Relaxed crystal structures

Cu2TiTe3 (C2/m), relaxed in r2SCAN+rVV10:
{"group": "C2/m", "cell": {"a": 19.805, "b": 3.977, "c": 7.107, "beta": 97.2}, "sites": [["Cu", "4i", 0.0456, 0, 0.1522], ["Cu", "4i", 0.2855, 0, 0.5746], ["Ti", "4i", 0.3539, 0, 0.9403], ["Te", "4i", 0.0862, 0, 0.8277], ["Te", "4i", 0.2481, 0, 0.2108], ["Te", "4i", 0.4168, 0, 0.6335]]}

LaAuTe2 (Pbcm), relaxed in r2SCAN+rVV10:
{"group": "Pbcm", "cell": {"a": 6.837, "b": 8.085, "c": 8.445}, "sites": [["La", "4d", 0.1765, 0.0449, 0.25], ["Au", "4c", 0.4927, 0.25, 0], ["Te", "4c", 0.9083, 0.25, 0], ["Te", "4d", 0.3655, 0.4229, 0.25]]}

LaAgTe2 (P21/c), no spin, relaxed in r2SCAN+rVV10:
{"group": "P2_1/c", "cell": {"a": 7.352, "b": 8.203, "c": 7.94, "beta": 96.56}, "sites": [["La", "4e", 0.3035, 0.0429, 0.2007], ["Ag", "4e", 0.0659, 0.6635, 0.0402], ["Te", "4e", 0.1125, 0.3978, 0.2891], ["Te", "4e", 0.57, 0.275, 0.0014]]}

La4Bi2Te (P4/mmm), relaxed in r2SCAN+rVV10:
{"group": "P4/mmm", "cell": {"a": 6.491, "c": 6.471}, "sites": [["La", "1a", 0, 0, 0], ["La", "1c", 0.5, 0.5, 0], ["La", "2e", 0, 0.5, 0.5], ["Bi", "2f", 0, 0.5, 0], ["Te", "1b", 0, 0, 0.5]]}
